Relaxed surfaces of La2Pd5Au12 (R-3m)

Miller indices refer to the conventional cell with roughly a = 9.6 Å, c = 14.0 Å. A slab's termination, or an adsorbate's site, needn't be the most stable one. Unless it was free, the lattice is the bulk crystal's, which may come from another functional.

A (01-12) slab with H added as an adsorbate (48 Au, 1 H, 8 La and 20 Pd atoms), relaxed in r2SCAN with the first 53 atoms held:
77
Lattice="7.1718 0 0 0 18.9936 0 0 0 26.2429" pbc="T T F"
Au 6.104 2.071 6.618
Au 6.104 7.426 6.618
Pd 2.898 14.245 6.907
Au 3.583 2.758 7.655
Pd 5.666 4.748 7.725
Au 3.583 6.739 7.655
Au 3.526 11.799 7.705
Au 3.526 16.692 7.705
Pd 5.428 14.245 7.897
Au 1.015 3.339 7.999
Au 1.015 6.158 7.999
Au 4.861 0.065 8.107
Au 4.861 9.432 8.107
Au 0.945 12.795 8.052
Au 0.945 15.696 8.052
La 0.955 9.519 8.625
La 0.955 18.971 8.625
Pd 5.879 11.778 9.138
Pd 5.879 16.713 9.138
Pd 5.861 2.392 9.235
Pd 5.861 7.105 9.235
La 3.348 14.245 9.868
La 3.367 4.748 10.06
Au 3.457 1.46 10.206
Au 3.457 8.036 10.206
Au 3.597 10.84 10.343
Au 6.79 14.245 10.291
Au 3.597 17.65 10.343
Au 6.757 4.748 10.365
Pd 6.299 0.024 10.759
Au 0.915 2.436 10.848
Au 0.915 7.061 10.848
Pd 6.299 9.473 10.759
Au 0.911 11.889 10.839
Au 0.911 16.602 10.839
Pd 1.818 0.023 11.871
Au 5.404 2.718 11.871
Au 5.404 6.779 11.871
Pd 1.818 9.474 11.871
Au 5.404 12.375 11.871
Au 5.404 16.115 11.871
Au 2.721 2.436 12.895
Au 2.721 7.061 12.895
Au 2.725 11.889 12.904
Au 2.725 16.602 12.904
Pd 4.509 0.024 12.984
Pd 4.509 9.473 12.984
Au 4.051 4.748 13.378
Au 0.039 10.84 13.399
Au 0.039 17.65 13.399
Au 0.179 1.46 13.537
Au 0.179 8.036 13.537
Au 4.018 14.245 13.452
La 0.269 4.748 13.691
La 0.251 14.261 13.921
Pd 4.944 2.395 14.506
Pd 4.944 7.105 14.506
Pd 4.918 11.77 14.608
Pd 4.945 16.704 14.619
La 2.664 9.521 15.122
La 2.667 18.964 15.126
Au 5.93 0.079 15.642
Au 5.934 9.425 15.638
Au 2.611 3.337 15.733
Au 2.612 6.163 15.735
Au 2.668 12.822 15.701
Au 2.7 15.676 15.715
Pd 5.173 14.209 15.94
Pd 5.133 4.75 16.013
Au 0.134 11.762 16.031
Au 0.19 16.785 16.037
Au 0.042 2.769 16.096
Au 0.043 6.732 16.096
Pd 0.614 14.268 16.782
Au 4.688 2.083 17.124
Au 4.69 7.422 17.123
H 6.166 14.459 17.296

A (01-12) slab with H added as an adsorbate (48 Au, 1 H, 8 La and 20 Pd atoms), relaxed in r2SCAN with the first 53 atoms held:
77
Lattice="7.1718 0 0 0 18.9936 0 0 0 26.2429" pbc="T T F"
Au 6.104 2.071 6.618
Au 6.104 7.426 6.618
Pd 2.898 14.245 6.907
Au 3.583 2.758 7.655
Pd 5.666 4.748 7.725
Au 3.583 6.739 7.655
Au 3.526 11.799 7.705
Au 3.526 16.692 7.705
Pd 5.428 14.245 7.897
Au 1.015 3.339 7.999
Au 1.015 6.158 7.999
Au 4.861 0.065 8.107
Au 4.861 9.432 8.107
Au 0.945 12.795 8.052
Au 0.945 15.696 8.052
La 0.955 9.519 8.625
La 0.955 18.971 8.625
Pd 5.879 11.778 9.138
Pd 5.879 16.713 9.138
Pd 5.861 2.392 9.235
Pd 5.861 7.105 9.235
La 3.348 14.245 9.868
La 3.367 4.748 10.06
Au 3.457 1.46 10.206
Au 3.457 8.036 10.206
Au 3.597 10.84 10.343
Au 6.79 14.245 10.291
Au 3.597 17.65 10.343
Au 6.757 4.748 10.365
Pd 6.299 0.024 10.759
Au 0.915 2.436 10.848
Au 0.915 7.061 10.848
Pd 6.299 9.473 10.759
Au 0.911 11.889 10.839
Au 0.911 16.602 10.839
Pd 1.818 0.023 11.871
Au 5.404 2.718 11.871
Au 5.404 6.779 11.871
Pd 1.818 9.474 11.871
Au 5.404 12.375 11.871
Au 5.404 16.115 11.871
Au 2.721 2.436 12.895
Au 2.721 7.061 12.895
Au 2.725 11.889 12.904
Au 2.725 16.602 12.904
Pd 4.509 0.024 12.984
Pd 4.509 9.473 12.984
Au 4.051 4.748 13.378
Au 0.039 10.84 13.399
Au 0.039 17.65 13.399
Au 0.179 1.46 13.537
Au 0.179 8.036 13.537
Au 4.018 14.245 13.452
La 0.273 4.746 13.689
La 0.274 14.31 13.892
Pd 4.945 2.396 14.508
Pd 4.946 7.105 14.507
Pd 4.883 11.728 14.603
Pd 5.003 16.683 14.675
La 2.68 9.5 15.121
La 2.69 18.981 15.136
Au 5.957 9.42 15.643
Au 5.953 0.099 15.659
Au 2.612 3.339 15.735
Au 2.615 6.163 15.738
Au 2.626 12.786 15.689
Pd 5.202 14.085 15.95
Au 2.768 15.704 15.873
Pd 5.133 4.754 16.015
Au 0.042 11.827 16.037
Au 0.044 2.778 16.098
Au 0.046 6.73 16.096
Au 0.322 16.883 16.05
H 4.747 15.746 16.169
Pd 0.622 14.322 16.7
Au 4.69 2.097 17.131
Au 4.692 7.425 17.124

A (01-12) slab (48 Au, 8 La and 20 Pd atoms), relaxed in r2SCAN with the first 53 atoms held:
76
Lattice="7.1718 0 0 0 18.9936 0 0 0 26.2429" pbc="T T F"
Au 6.104 2.071 6.618
Au 6.104 7.426 6.618
Pd 2.898 14.245 6.907
Au 3.583 2.758 7.655
Pd 5.666 4.748 7.725
Au 3.583 6.739 7.655
Au 3.526 11.799 7.705
Au 3.526 16.692 7.705
Pd 5.428 14.245 7.897
Au 1.015 3.339 7.999
Au 1.015 6.158 7.999
Au 4.861 0.065 8.107
Au 4.861 9.432 8.107
Au 0.945 12.795 8.052
Au 0.945 15.696 8.052
La 0.955 9.519 8.625
La 0.955 18.971 8.625
Pd 5.879 11.778 9.138
Pd 5.879 16.713 9.138
Pd 5.861 2.392 9.235
Pd 5.861 7.105 9.235
La 3.348 14.245 9.868
La 3.367 4.748 10.06
Au 3.457 1.46 10.206
Au 3.457 8.036 10.206
Au 3.597 10.84 10.343
Au 6.79 14.245 10.291
Au 3.597 17.65 10.343
Au 6.757 4.748 10.365
Pd 6.299 0.024 10.759
Au 0.915 2.436 10.848
Au 0.915 7.061 10.848
Pd 6.299 9.473 10.759
Au 0.911 11.889 10.839
Au 0.911 16.602 10.839
Pd 1.818 0.023 11.871
Au 5.404 2.718 11.871
Au 5.404 6.779 11.871
Pd 1.818 9.474 11.871
Au 5.404 12.375 11.871
Au 5.404 16.115 11.871
Au 2.721 2.436 12.895
Au 2.721 7.061 12.895
Au 2.725 11.889 12.904
Au 2.725 16.602 12.904
Pd 4.509 0.024 12.984
Pd 4.509 9.473 12.984
Au 4.051 4.748 13.378
Au 0.039 10.84 13.399
Au 0.039 17.65 13.399
Au 0.179 1.46 13.537
Au 0.179 8.036 13.537
Au 4.018 14.245 13.452
La 0.274 4.748 13.697
La 0.295 14.245 13.881
Pd 4.948 2.391 14.507
Pd 4.948 7.106 14.507
Pd 4.928 11.778 14.605
Pd 4.927 16.714 14.605
La 2.683 9.517 15.123
La 2.683 18.974 15.123
Au 5.951 0.065 15.636
Au 5.951 9.432 15.636
Au 2.618 3.336 15.74
Au 2.618 6.161 15.74
Au 2.691 12.793 15.692
Au 2.691 15.697 15.692
Pd 5.396 14.246 15.836
Pd 5.145 4.748 16.011
Au 0.108 11.802 16.041
Au 0.107 16.688 16.041
Au 0.049 2.76 16.097
Au 0.049 6.736 16.097
Pd 0.747 14.245 16.848
Au 4.695 2.065 17.121
Au 4.695 7.432 17.121

A (01-12) slab (48 Au, 8 La and 20 Pd atoms), relaxed in HSE06+D4 with the first 53 atoms held:
76
Lattice="7.1718 0 0 0 18.9936 0 0 0 26.2429" pbc="T T F"
Au 6.104 2.071 6.618
Au 6.104 7.426 6.618
Pd 2.898 14.245 6.907
Au 3.583 2.758 7.655
Pd 5.666 4.748 7.725
Au 3.583 6.739 7.655
Au 3.526 11.799 7.705
Au 3.526 16.692 7.705
Pd 5.428 14.245 7.897
Au 1.015 3.339 7.999
Au 1.015 6.158 7.999
Au 4.861 0.065 8.107
Au 4.861 9.432 8.107
Au 0.945 12.795 8.052
Au 0.945 15.696 8.052
La 0.955 9.519 8.625
La 0.955 18.971 8.625
Pd 5.879 11.778 9.138
Pd 5.879 16.713 9.138
Pd 5.861 2.392 9.235
Pd 5.861 7.105 9.235
La 3.348 14.245 9.868
La 3.367 4.748 10.06
Au 3.457 1.46 10.206
Au 3.457 8.036 10.206
Au 3.597 10.84 10.343
Au 6.79 14.245 10.291
Au 3.597 17.65 10.343
Au 6.757 4.748 10.365
Pd 6.299 0.024 10.759
Au 0.915 2.436 10.848
Au 0.915 7.061 10.848
Pd 6.299 9.473 10.759
Au 0.911 11.889 10.839
Au 0.911 16.602 10.839
Pd 1.818 0.023 11.871
Au 5.404 2.718 11.871
Au 5.404 6.779 11.871
Pd 1.818 9.474 11.871
Au 5.404 12.375 11.871
Au 5.404 16.115 11.871
Au 2.721 2.436 12.895
Au 2.721 7.061 12.895
Au 2.725 11.889 12.904
Au 2.725 16.602 12.904
Pd 4.509 0.024 12.984
Pd 4.509 9.473 12.984
Au 4.051 4.748 13.378
Au 0.039 10.84 13.399
Au 0.039 17.65 13.399
Au 0.179 1.46 13.537
Au 0.179 8.036 13.537
Au 4.018 14.245 13.452
La 0.243 4.748 13.617
La 0.304 14.245 13.794
Pd 4.943 2.381 14.487
Pd 4.943 7.115 14.487
Pd 4.917 11.761 14.578
Pd 4.917 16.729 14.578
La 2.707 9.512 15.038
La 2.707 18.978 15.038
Au 5.966 0.073 15.597
Au 2.598 3.339 15.633
Au 2.598 6.157 15.633
Au 5.966 9.424 15.597
Au 2.667 12.806 15.608
Au 2.667 15.684 15.608
Pd 5.516 14.245 15.743
Au 0.028 2.8 16.048
Pd 5.117 4.748 15.983
Au 0.028 6.697 16.048
Au 0.094 11.829 16.003
Au 0.094 16.661 16.003
Pd 0.804 14.245 16.892
Au 4.668 2.079 17.091
Au 4.668 7.418 17.091

A (01-12) slab with H added as an adsorbate (48 Au, 1 H, 8 La and 20 Pd atoms), relaxed in HSE06+D4 with the first 53 atoms held:
77
Lattice="7.1718 0 0 0 18.9936 0 0 0 26.2429" pbc="T T F"
Au 6.104 2.071 6.618
Au 6.104 7.426 6.618
Pd 2.898 14.245 6.907
Au 3.583 2.758 7.655
Pd 5.666 4.748 7.725
Au 3.583 6.739 7.655
Au 3.526 11.799 7.705
Au 3.526 16.692 7.705
Pd 5.428 14.245 7.897
Au 1.015 3.339 7.999
Au 1.015 6.158 7.999
Au 4.861 0.065 8.107
Au 4.861 9.432 8.107
Au 0.945 12.795 8.052
Au 0.945 15.696 8.052
La 0.955 9.519 8.625
La 0.955 18.971 8.625
Pd 5.879 11.778 9.138
Pd 5.879 16.713 9.138
Pd 5.861 2.392 9.235
Pd 5.861 7.105 9.235
La 3.348 14.245 9.868
La 3.367 4.748 10.06
Au 3.457 1.46 10.206
Au 3.457 8.036 10.206
Au 3.597 10.84 10.343
Au 6.79 14.245 10.291
Au 3.597 17.65 10.343
Au 6.757 4.748 10.365
Pd 6.299 0.024 10.759
Au 0.915 2.436 10.848
Au 0.915 7.061 10.848
Pd 6.299 9.473 10.759
Au 0.911 11.889 10.839
Au 0.911 16.602 10.839
Pd 1.818 0.023 11.871
Au 5.404 2.718 11.871
Au 5.404 6.779 11.871
Pd 1.818 9.474 11.871
Au 5.404 12.375 11.871
Au 5.404 16.115 11.871
Au 2.721 2.436 12.895
Au 2.721 7.061 12.895
Au 2.725 11.889 12.904
Au 2.725 16.602 12.904
Pd 4.509 0.024 12.984
Pd 4.509 9.473 12.984
Au 4.051 4.748 13.378
Au 0.039 10.84 13.399
Au 0.039 17.65 13.399
Au 0.179 1.46 13.537
Au 0.179 8.036 13.537
Au 4.018 14.245 13.452
La 0.24 4.745 13.607
La 0.235 14.259 13.866
Pd 4.94 2.389 14.486
Pd 4.941 7.109 14.485
Pd 4.909 11.757 14.585
Pd 4.939 16.715 14.599
La 2.689 9.522 15.041
La 2.692 18.958 15.045
Au 5.954 0.097 15.603
Au 2.596 3.339 15.629
Au 2.594 6.154 15.625
Au 5.945 9.408 15.597
Au 2.647 12.824 15.627
Au 2.685 15.679 15.635
Pd 5.201 14.191 15.907
Au 0.025 2.809 16.045
Pd 5.114 4.75 15.982
Au 0.023 6.69 16.045
Au 0.105 11.777 16.004
Au 0.167 16.772 16.005
Pd 0.641 14.261 16.752
H 6.267 15.008 16.941
Au 4.667 2.096 17.096
Au 4.659 7.405 17.092
